Relaxed structures from a DFT study of interstitial H near the interface of amorphous HfO2 on amorphous In3GaZn2O8

They can include metastable forms and reference structures, such as a clean host or a free molecule. Learned potentials proposed many of the starting structures, and made any amorphous part.

A periodic cell (Ga10HHf40In30O160Zn20, charge -1), relaxed in r2SCAN:
261
Lattice="11 0 0 0 11 0 0 0 26.6804" pbc="T T T"
O 4.288 5.753 0.301
In 1.692 9.257 0.264
O 5.049 0.05 0.505
Ga 0.779 4.089 0.731
O 3.442 8.268 0.709
O 10.442 5.398 0.884
In 9.606 1.831 0.97
Zn 5.12 1.931 1.118
O 0.353 7.802 1.118
O 6.959 5.293 1.34
Zn 6.846 7.331 1.378
O 8.796 7.362 1.536
O 7.381 9.728 1.482
In 9.577 9.381 1.811
O 0.573 2.598 1.885
In 4.885 9.511 1.925
O 0.687 10.218 1.902
In 1.882 0.952 1.96
O 1.874 5.057 1.966
In 3.61 6.503 2.1
In 8.805 5.279 2.343
Zn 7.229 0.438 2.428
O 3.558 2.156 2.4
Ga 0.669 6.461 2.386
O 9.239 0.393 2.493
O 6.415 2.274 2.589
Zn 6.057 4.199 2.688
O 5.347 7.601 2.728
O 9.155 3.192 2.755
O 3.132 10.409 2.905
Zn 2.988 3.789 3.257
O 2.054 7.336 3.283
O 4.495 5.033 3.452
O 10.408 5.947 3.616
O 5.762 10.668 3.571
In 1.548 9.266 3.702
Zn 4.25 0.866 3.802
O 10.285 9.13 3.92
In 10.964 3.387 3.979
O 7.405 5.094 3.996
Zn 7.748 2.554 4.068
O 0.688 1.288 4.259
In 9.937 0.169 4.544
In 5.756 6.525 4.618
O 7.327 8.03 4.712
O 1.832 3.923 4.782
In 9.354 7.481 4.816
O 7.985 0.704 4.946
In 6.655 9.861 5.301
O 3.502 1.33 5.465
O 9.777 3.62 5.668
H 9.056 5.996 5.697
O 3.836 6.887 5.657
O 1.859 9.271 5.76
O 7.086 3.091 5.86
Ga 8.061 4.719 5.894
In 1.549 1.207 6.221
In 2.614 5.243 6.192
O 4.753 9.668 6.321
O 6.361 5.601 6.395
O 10.692 0.066 6.538
Ga 3.361 8.435 6.519
O 9.887 8.066 6.752
Ga 4.254 0.376 6.867
Zn 5.505 3.562 6.928
In 7.627 1.369 7.027
Zn 0.386 9.205 7.041
O 7.472 10.279 7.164
O 5.547 1.52 7.426
O 1.001 5.538 7.431
O 3.833 4.248 7.506
In 10.592 3.961 7.666
O 8.73 5.156 7.777
O 2.733 0.298 7.877
O 0.881 2.271 7.937
Ga 9.154 6.969 7.998
O 9.088 2.292 8.158
Zn 6.322 6.092 8.203
O 2.846 8.072 8.261
In 10.352 0.566 8.587
O 6.283 4.051 8.846
O 7.549 7.55 8.799
O 0.571 9.786 8.913
Zn 1.483 6.702 8.953
In 7.066 9.699 9.103
O 10.463 7.016 9.322
Zn 5.403 1.279 9.425
Zn 2.151 1.914 9.362
In 2.69 9.802 9.516
O 7.25 0.931 9.603
In 8.109 3.569 9.648
In 4.296 4.45 9.583
O 4.914 10.324 9.614
O 9.12 10 9.737
O 3.993 2.425 9.895
O 10.187 4.257 9.851
O 5.269 6.43 9.85
O 2.641 5.634 10.245
Ga 10.56 8.801 10.268
O 10.465 1.185 10.542
O 1.391 8.004 10.733
O 2.341 0.447 10.755
Ga 9.876 5.935 10.818
In 7.039 7.089 10.998
In 3.745 7.208 11.101
In 8.521 0.583 11.203
O 1.681 2.946 11.232
O 8.063 5.292 11.154
O 6.676 9.115 11.191
O 9.206 7.676 11.361
O 8.461 2.713 11.635
In 10.617 3.022 11.582
Ga 5.158 10.123 11.568
O 3.56 9.149 11.689
Zn 0.79 0.389 11.867
In 3.573 1.913 11.942
O 4.079 4.079 12.087
In 2.048 4.782 12.135
O 10.854 9.694 12.103
O 5.45 0.889 12.228
O 10.904 5.252 12.225
O 5.415 6.776 12.538
In 1.378 8.355 12.807
Zn 8.075 4.186 12.866
O 8.114 10.755 13.038
In 9.16 8.83 13.109
O 10.813 1.534 13.159
Ga 5.015 5.114 13.248
O 2.599 6.585 13.221
O 2.609 0.986 13.579
O 5.24 9.868 13.705
O 6.428 4.099 13.78
O 10.733 7.519 13.901
O 1.251 3.932 13.993
Zn 5.884 8.051 13.984
O 7.745 7.738 14.077
Hf 6.379 0.438 14.216
Zn 3.402 10.365 14.337
O 9.215 4.579 14.394
Hf 10.991 5.6 14.39
Zn 9.774 0.715 14.663
Hf 1.184 2.033 14.695
O 2.261 8.772 14.703
O 4.336 5.297 14.987
O 5.198 1.941 15.078
O 8.085 0.425 15.408
Hf 3.153 6.984 15.353
O 0.477 10.934 15.371
Zn 8.296 6.73 15.562
O 10.434 2.415 15.677
O 4.908 7.98 15.674
Hf 5.825 3.903 15.754
O 1.501 5.918 15.856
O 2.464 2.39 16.231
O 5.864 10.792 16.195
O 9.997 5.961 16.253
O 3.118 10.738 16.29
O 7.486 2.805 16.359
Hf 9.255 3.865 16.417
O 6.95 5.465 16.363
Hf 1.372 9.744 16.662
Hf 4.343 1.226 16.846
O 7.639 7.959 17.042
Hf 5.811 8.955 17.203
Hf 7.782 0.924 17.323
O 4.672 3.417 17.333
O 2.515 7.842 17.304
O 10.801 8.304 17.369
O 0.13 4.123 17.589
Hf 0.645 6.436 17.666
O 9.476 10.697 17.658
Hf 2.01 3.331 17.911
O 9.233 2.092 18.243
O 8.615 4.658 18.198
O 5.94 1.292 18.323
Hf 7.072 6.036 18.334
Hf 9.04 8.821 18.329
O 5.304 7.409 18.428
O 4.487 9.92 18.524
O 7.223 10.039 18.527
O 1.287 10.685 18.465
O 3.358 1.903 18.674
O 2.181 5.194 18.72
O 0.888 2.147 19.117
Hf 10.48 0.577 19.224
O 5.965 4.841 19.331
Hf 5.231 3.022 19.441
Hf 10.035 3.693 19.426
Hf 3.587 8.165 19.356
O 10.667 5.887 19.495
O 8.336 7.203 19.481
O 1.469 7.733 19.734
O 10.003 9.5 19.991
Hf 5.895 10.722 20.04
Hf 2.493 0.689 20.084
O 6.821 2.472 20.498
Hf 1.512 5.793 20.639
O 3.608 6.598 20.646
O 4.508 1.059 20.724
O 9.816 1.954 20.694
O 8.696 4.521 20.712
O 2.709 9.72 20.724
O 5.082 9.067 20.919
O 0.627 0.195 21
O 0.468 4.008 21.031
O 4.263 3.713 21.126
Hf 9.278 6.364 21.138
Hf 0.69 9.09 21.19
O 7.332 10.691 21.382
O 2.279 1.942 21.706
O 0.084 6.997 21.874
Hf 7.478 3.513 21.995
Hf 0.293 2.155 22.082
O 8.016 7.634 22.082
Hf 4.375 5.517 22.212
O 6.387 5.226 22.371
O 2.237 5.657 22.53
Hf 4.13 2.171 22.645
Hf 3.893 9.16 22.592
Hf 8.189 9.546 22.665
O 1.947 8.586 22.818
O 10.207 9.409 22.791
O 4.176 0.06 23.109
O 8.833 5.375 23.059
O 6.171 2.379 23.229
O 8.9 2.62 23.247
O 4.781 7.387 23.261
O 4.011 4.073 23.613
O 0.575 0.689 23.717
O 0.423 3.269 23.805
Hf 7.23 6.615 23.795
Hf 1.32 6.89 23.821
O 8.605 10.94 24.233
O 7.238 8.676 24.256
O 3.182 1.857 24.546
Hf 9.709 4.222 24.527
Hf 7.514 1.717 24.654
Hf 10.484 10.26 24.693
O 3.741 9.228 24.849
O 6.12 0.212 24.907
O 10.908 5.92 24.894
O 5.73 5.817 24.988
O 2.776 6.334 25.029
O 0.559 8.514 25.232
Hf 4.112 0.152 25.266
Hf 1.147 1.904 25.267
O 8.004 3.545 25.424
O 8.382 6.309 25.45
Hf 3.822 4.319 25.588
Hf 4.46 7.397 25.587
Hf 7.259 9.937 26.098
O 10.828 0.57 26.199
O 10.554 3.122 26.181
O 9.258 9.178 26.211
O 5.249 3.12 26.298
O 2.123 3.532 26.266
Zn 6.683 4.637 26.277
Hf 9.985 7.127 26.345
O 2.36 0.319 26.491
O 7.93 1.004 26.603
O 6.007 8.329 26.567

A periodic cell (Ga10HHf40In30O160Zn20, net moment 1 μB), relaxed in r2SCAN:
261
Lattice="11 0 0 0 11 0 0 0 26.6804" pbc="T T T"
O 4.338 5.726 0.323
In 1.731 9.241 0.253
O 5.062 0.006 0.501
Ga 0.838 4.077 0.75
O 3.479 8.249 0.721
In 9.627 1.829 0.945
O 10.508 5.386 0.914
Zn 5.054 1.878 1.069
O 0.421 7.764 1.122
O 7.001 5.29 1.406
Zn 6.902 7.373 1.407
O 7.412 9.645 1.461
O 8.854 7.338 1.56
In 9.613 9.392 1.773
O 0.572 2.598 1.902
O 0.702 10.208 1.876
In 1.882 0.951 1.973
O 1.935 5.045 1.997
In 4.872 9.5 1.951
In 3.658 6.497 2.111
Zn 7.213 0.413 2.236
In 8.883 5.258 2.32
O 3.568 2.163 2.41
Ga 0.728 6.45 2.427
O 9.224 0.406 2.47
O 6.423 2.274 2.476
Zn 5.932 4.126 2.47
O 9.143 3.197 2.785
O 5.393 7.6 2.753
O 3.137 10.41 2.916
Zn 3.021 3.792 3.305
O 2.119 7.327 3.318
O 4.596 5.016 3.485
O 5.796 10.706 3.53
O 10.485 5.935 3.692
In 1.544 9.251 3.685
Zn 4.255 0.86 3.813
Zn 7.728 2.392 3.936
O 10.274 9.087 3.856
In 10.981 3.354 3.996
O 0.702 1.263 4.247
O 7.843 5.615 4.175
In 9.954 0.11 4.509
In 5.777 6.564 4.665
In 9.229 7.419 4.664
O 1.842 3.924 4.803
O 8.014 0.685 4.946
O 7.275 8.08 4.922
In 6.646 9.947 5.32
O 3.531 1.358 5.48
O 7.026 3.094 5.65
O 9.778 3.642 5.696
O 3.876 6.902 5.713
O 1.897 9.341 5.742
Ga 8.088 4.635 5.751
In 1.569 1.138 6.206
In 2.584 5.275 6.201
O 6.439 5.524 6.403
O 4.771 9.712 6.363
O 10.673 0.08 6.523
O 9.887 8.152 6.536
Ga 3.377 8.476 6.525
H 10.058 5.81 6.742
Ga 4.284 0.428 6.894
In 7.63 1.436 6.934
Zn 5.508 3.607 6.884
Zn 0.408 9.236 6.986
O 9.132 5.688 7.065
O 7.464 10.364 7.225
O 5.576 1.597 7.446
O 0.906 5.527 7.401
O 3.841 4.301 7.497
In 10.62 3.834 7.73
O 2.759 0.302 7.893
O 0.882 2.198 7.942
Ga 9.078 7.396 7.961
O 9.042 2.331 8.117
Zn 6.236 6.134 8.173
O 2.803 8.089 8.25
In 10.287 0.543 8.569
O 7.451 7.599 8.746
O 6.345 4.124 8.801
Zn 1.424 6.723 8.933
O 0.523 9.778 8.889
In 6.981 9.75 9.129
O 10.367 7.074 9.249
Zn 5.395 1.315 9.442
Zn 2.145 1.911 9.372
In 2.66 9.812 9.512
In 4.293 4.471 9.565
O 4.928 10.389 9.626
O 9.971 4.277 9.746
O 9.055 10.005 9.72
O 7.263 1.15 9.75
In 7.957 3.323 9.801
O 5.228 6.454 9.835
O 3.981 2.458 9.903
O 2.599 5.637 10.197
Ga 10.532 8.806 10.279
O 10.411 1.215 10.515
O 1.312 7.976 10.726
O 2.317 0.457 10.755
Ga 9.755 5.928 10.755
In 6.964 7.078 11.037
In 3.685 7.197 11.103
O 1.618 2.965 11.179
O 7.965 5.268 11.173
O 6.627 9.114 11.189
In 8.545 0.544 11.284
O 9.137 7.666 11.325
In 10.576 3.042 11.604
O 3.507 9.16 11.615
Ga 5.118 10.13 11.604
O 8.471 2.691 11.789
Zn 0.761 0.399 11.851
In 3.546 1.935 11.953
O 4.022 4.093 12.086
In 1.99 4.798 12.09
O 10.824 5.236 12.15
O 10.792 9.702 12.076
O 5.414 0.902 12.253
O 5.34 6.779 12.542
In 1.333 8.362 12.799
Zn 8.023 4.236 12.911
In 9.112 8.783 13.107
O 8.072 10.689 13.075
O 10.788 1.504 13.152
O 2.548 6.586 13.188
Ga 4.946 5.116 13.268
O 2.58 0.997 13.573
O 5.188 9.857 13.682
O 6.365 4.11 13.797
O 1.189 3.927 13.943
O 10.692 7.51 13.871
O 7.694 7.663 14.043
Zn 5.845 8.047 13.995
Hf 6.339 0.432 14.234
Zn 3.36 10.376 14.344
O 9.184 4.593 14.411
Hf 10.956 5.596 14.377
Zn 9.752 0.705 14.68
Hf 1.151 2.034 14.695
O 2.225 8.774 14.683
O 4.287 5.302 15.007
O 5.18 1.94 15.097
O 8.052 0.46 15.413
Hf 3.117 6.996 15.358
O 0.458 10.939 15.377
Zn 8.265 6.717 15.567
O 10.404 2.42 15.668
O 4.879 7.98 15.68
Hf 5.794 3.909 15.776
O 1.466 5.914 15.831
O 2.438 2.386 16.222
O 5.823 10.766 16.175
O 9.983 5.963 16.25
O 3.09 10.73 16.292
O 7.46 2.823 16.386
Hf 9.239 3.871 16.431
O 6.92 5.468 16.382
Hf 1.342 9.742 16.673
Hf 4.319 1.211 16.851
O 7.633 7.961 17.037
Hf 5.801 8.945 17.205
Hf 7.777 0.939 17.336
O 4.625 3.421 17.347
O 2.488 7.831 17.285
O 10.787 8.299 17.373
O 0.129 4.121 17.585
Hf 0.634 6.426 17.659
O 9.47 10.7 17.663
Hf 2.014 3.328 17.911
O 9.228 2.096 18.249
O 8.616 4.665 18.21
O 5.926 1.285 18.312
Hf 7.064 6.032 18.349
Hf 9.03 8.821 18.334
O 5.298 7.399 18.43
O 4.479 9.914 18.524
O 7.214 10.041 18.521
O 1.277 10.678 18.473
O 3.346 1.883 18.673
O 2.177 5.196 18.713
O 0.881 2.147 19.119
Hf 10.475 0.575 19.233
O 5.967 4.825 19.343
Hf 5.225 3.008 19.442
Hf 10.044 3.691 19.43
Hf 3.589 8.159 19.367
O 10.67 5.881 19.499
O 8.336 7.202 19.486
O 1.476 7.728 19.736
O 10 9.494 19.997
Hf 5.893 10.711 20.041
Hf 2.491 0.677 20.091
O 6.819 2.443 20.496
Hf 1.52 5.787 20.64
O 4.508 1.048 20.724
O 9.814 1.953 20.705
O 8.703 4.511 20.722
O 3.616 6.59 20.652
O 2.711 9.712 20.731
O 5.08 9.049 20.91
O 0.626 0.19 21.004
O 0.478 4.002 21.033
O 4.268 3.697 21.128
Hf 9.289 6.354 21.138
Hf 0.695 9.079 21.191
O 7.33 10.67 21.385
O 2.288 1.932 21.712
O 0.097 6.984 21.878
Hf 7.49 3.48 21.989
Hf 0.305 2.15 22.084
O 8.024 7.616 22.086
Hf 4.396 5.5 22.208
O 6.409 5.2 22.378
O 2.256 5.639 22.531
Hf 4.142 2.155 22.645
Hf 3.901 9.134 22.591
Hf 8.206 9.53 22.659
O 1.958 8.565 22.818
O 10.221 9.4 22.791
O 4.183 0.035 23.107
O 8.86 5.368 23.073
O 6.185 2.358 23.242
O 8.9 2.61 23.269
O 4.796 7.366 23.268
O 4.032 4.059 23.613
O 0.6 0.676 23.718
O 0.436 3.256 23.809
Hf 7.263 6.584 23.801
Hf 1.349 6.865 23.825
O 8.616 10.919 24.245
O 7.274 8.647 24.257
O 3.21 1.845 24.549
Hf 9.723 4.208 24.541
Hf 7.52 1.702 24.672
Hf 10.508 10.247 24.687
O 6.132 0.182 24.906
O 10.936 5.902 24.905
O 3.745 9.197 24.855
O 5.758 5.789 24.992
O 2.801 6.299 25.045
O 0.584 8.499 25.235
Hf 4.123 0.122 25.253
Hf 1.17 1.895 25.265
O 8.043 3.506 25.481
O 8.414 6.26 25.482
Hf 3.858 4.303 25.586
Hf 4.485 7.373 25.589
Hf 7.279 9.885 26.064
O 10.837 0.568 26.191
O 10.598 3.126 26.191
O 9.289 9.146 26.204
O 5.295 3.123 26.315
O 2.169 3.505 26.284
Zn 6.748 4.667 26.295
Hf 10.036 7.11 26.354
O 2.381 0.31 26.49
O 6.045 8.279 26.543
O 7.926 0.957 26.632

A periodic cell (Ga10HHf40In30O160Zn20, charge -1), relaxed in r2SCAN:
261
Lattice="11 0 0 0 11 0 0 0 26.6804" pbc="T T T"
O 4.318 5.719 0.314
In 1.704 9.253 0.276
O 5.017 0.024 0.502
Ga 0.825 4.08 0.745
O 3.459 8.247 0.704
In 9.612 1.841 0.949
O 10.483 5.374 0.9
Zn 4.982 1.901 1.061
O 0.419 7.742 1.107
O 6.97 5.316 1.423
Zn 6.894 7.415 1.428
O 7.421 9.624 1.437
O 8.851 7.332 1.555
In 9.603 9.377 1.809
O 0.527 2.614 1.892
In 4.804 9.506 1.933
O 0.682 10.179 1.914
O 1.917 5.025 2.022
Zn 7.195 0.445 2.102
In 1.803 0.948 2.086
In 3.653 6.488 2.104
In 8.857 5.27 2.332
O 3.505 2.18 2.391
Ga 0.726 6.453 2.427
O 9.204 0.405 2.477
O 6.358 2.273 2.488
Zn 5.908 4.129 2.47
O 9.086 3.196 2.754
O 5.371 7.619 2.757
O 3.111 10.411 2.974
Zn 2.99 3.793 3.349
O 2.125 7.323 3.306
O 5.784 10.738 3.429
O 4.564 5.016 3.486
O 10.508 5.878 3.688
Zn 4.28 0.917 3.761
In 1.558 9.225 3.79
Zn 7.703 2.366 3.928
O 10.278 9.06 3.909
In 10.94 3.434 3.968
O 0.718 1.292 4.202
O 7.873 5.636 4.226
In 9.982 0.125 4.502
In 5.764 6.563 4.669
In 9.24 7.381 4.735
O 1.839 3.796 4.913
O 7.26 8.084 4.938
O 8 0.633 4.977
In 6.579 9.951 5.185
O 3.589 1.428 5.437
O 7.05 3.073 5.647
O 9.771 3.647 5.674
Ga 8.075 4.648 5.829
O 3.892 6.875 5.774
O 1.897 9.132 5.861
In 1.594 1.486 6.156
In 2.641 5.228 6.246
O 6.312 5.457 6.365
O 4.788 9.72 6.359
O 10.731 0.152 6.522
O 9.716 8.233 6.632
Ga 3.437 8.424 6.636
Ga 4.271 0.445 6.837
In 7.722 1.457 6.923
Zn 5.51 3.546 6.855
Zn 0.348 9.269 6.986
H 8.417 9.675 7.033
O 7.605 10.207 7.203
O 5.68 1.46 7.416
O 8.838 5.43 7.379
O 1.009 5.627 7.428
O 3.818 4.124 7.519
In 10.562 4.07 7.674
O 2.744 0.437 7.831
O 0.88 2.388 7.945
Ga 9.111 7.149 7.967
O 9.089 2.342 8.137
Zn 6.437 6.057 8.148
O 3.031 8.108 8.465
In 10.443 0.656 8.578
O 6.378 4.028 8.782
O 7.509 7.613 8.794
O 0.587 9.782 8.893
Zn 1.409 6.711 8.989
In 7.055 9.733 9.24
O 10.393 7.054 9.277
Zn 5.453 1.309 9.429
Zn 2.155 2.086 9.383
In 2.693 9.998 9.438
In 4.371 4.441 9.559
O 4.95 10.374 9.632
O 7.309 1.023 9.713
O 9.133 10.022 9.736
In 8.043 3.363 9.781
O 10.049 4.287 9.803
O 5.348 6.376 9.773
O 4.044 2.44 9.92
O 2.691 5.639 10.175
Ga 10.564 8.804 10.281
O 10.491 1.246 10.537
In 3.747 7.389 10.619
O 2.328 0.546 10.743
Ga 9.801 5.943 10.799
O 1.29 7.872 10.757
In 6.988 7.061 11.073
O 1.674 3.033 11.184
O 8.005 5.267 11.186
O 6.595 9.085 11.239
In 8.626 0.564 11.281
O 9.158 7.679 11.346
In 10.635 3.078 11.634
O 3.47 9.16 11.61
Ga 5.096 10.131 11.631
O 8.502 2.692 11.764
Zn 0.808 0.397 11.887
In 3.573 1.963 11.97
O 4.054 4.092 12.104
In 2.06 4.875 12.076
O 10.855 9.699 12.079
O 10.88 5.266 12.181
O 5.429 0.903 12.255
O 5.251 6.821 12.477
In 1.394 8.345 12.8
Zn 8.098 4.237 12.921
In 9.145 8.795 13.123
O 8.095 10.695 13.057
O 10.795 1.512 13.161
Ga 4.991 5.16 13.229
O 2.263 6.483 13.458
O 2.581 0.986 13.564
O 5.182 9.863 13.684
O 6.416 4.158 13.767
O 1.217 3.9 13.937
O 10.699 7.567 13.932
O 7.681 7.66 14.007
Zn 5.82 8.031 13.954
Hf 6.36 0.426 14.22
O 9.274 4.629 14.399
Hf 0.086 5.65 14.388
Zn 3.368 10.38 14.368
Zn 9.77 0.707 14.69
Hf 1.168 2.046 14.695
O 2.256 8.776 14.721
O 4.335 5.318 14.985
O 5.213 1.953 15.067
O 8.067 0.437 15.41
Hf 3.119 6.964 15.393
O 0.465 10.931 15.378
Zn 8.313 6.729 15.524
O 10.421 2.412 15.69
Hf 5.835 3.92 15.738
O 4.888 7.979 15.669
O 1.527 5.833 15.959
O 2.463 2.412 16.218
O 5.827 10.776 16.167
O 10.03 5.99 16.257
O 3.096 10.764 16.308
O 7.503 2.825 16.352
Hf 9.274 3.902 16.403
O 6.972 5.468 16.355
Hf 1.357 9.746 16.664
Hf 4.341 1.246 16.833
O 7.646 7.963 17.018
Hf 5.808 8.944 17.185
Hf 7.79 0.945 17.326
O 4.687 3.422 17.322
O 2.508 7.841 17.322
O 10.802 8.313 17.381
O 0.112 4.109 17.609
Hf 0.633 6.441 17.702
O 9.482 10.701 17.655
Hf 1.994 3.334 17.908
O 8.622 4.658 18.198
O 5.939 1.291 18.304
O 9.216 2.077 18.285
Hf 7.082 6.032 18.326
Hf 9.032 8.826 18.321
O 5.307 7.397 18.415
O 4.491 9.903 18.523
O 7.222 10.042 18.509
O 1.284 10.677 18.474
O 3.356 1.91 18.665
O 2.18 5.174 18.749
O 0.883 2.137 19.121
Hf 10.475 0.566 19.239
O 5.978 4.836 19.331
Hf 3.587 8.15 19.343
Hf 5.236 3.019 19.429
Hf 10.031 3.676 19.436
O 10.664 5.868 19.514
O 8.345 7.199 19.473
O 1.46 7.711 19.733
O 9.998 9.494 19.994
Hf 5.899 10.707 20.03
Hf 2.498 0.674 20.069
O 6.816 2.448 20.5
O 4.511 1.041 20.712
O 9.819 1.94 20.725
O 8.69 4.505 20.718
Hf 1.514 5.775 20.654
O 3.613 6.598 20.652
O 2.716 9.7 20.712
O 5.097 9.052 20.915
O 0.64 0.179 21.004
O 0.472 3.993 21.041
O 4.272 3.697 21.119
Hf 9.283 6.347 21.137
Hf 0.697 9.075 21.184
O 7.342 10.673 21.372
O 2.294 1.927 21.697
O 0.087 6.979 21.887
Hf 7.487 3.477 21.998
Hf 0.318 2.14 22.088
O 8.021 7.613 22.079
Hf 4.391 5.498 22.199
O 6.402 5.194 22.376
O 2.255 5.638 22.535
Hf 4.14 2.15 22.637
Hf 3.904 9.13 22.578
Hf 8.205 9.529 22.651
O 1.957 8.562 22.805
O 10.216 9.405 22.785
O 4.173 0.034 23.098
O 8.847 5.354 23.069
O 6.177 2.352 23.246
O 8.88 2.602 23.287
O 4.8 7.358 23.261
O 4.026 4.054 23.601
O 0.599 0.669 23.724
O 0.429 3.247 23.807
Hf 7.251 6.577 23.796
Hf 1.338 6.871 23.826
O 7.268 8.638 24.243
O 8.6 10.913 24.254
O 3.208 1.847 24.547
Hf 9.717 4.195 24.544
Hf 7.498 1.7 24.686
Hf 10.502 10.24 24.691
O 3.75 9.188 24.833
O 6.12 0.171 24.914
O 10.924 5.898 24.894
O 5.749 5.781 24.99
O 2.793 6.294 25.036
O 0.584 8.496 25.228
Hf 4.103 0.114 25.25
Hf 1.165 1.878 25.282
O 8.033 3.501 25.498
O 8.399 6.253 25.475
Hf 3.849 4.295 25.574
Hf 4.473 7.368 25.579
Hf 7.283 9.859 26.044
O 10.81 0.559 26.195
O 10.592 3.114 26.178
O 9.287 9.129 26.19
O 5.292 3.123 26.301
O 2.156 3.513 26.276
Zn 6.747 4.682 26.309
Hf 10.026 7.102 26.35
O 2.351 0.296 26.467
O 6.033 8.276 26.526
O 7.896 0.951 26.656
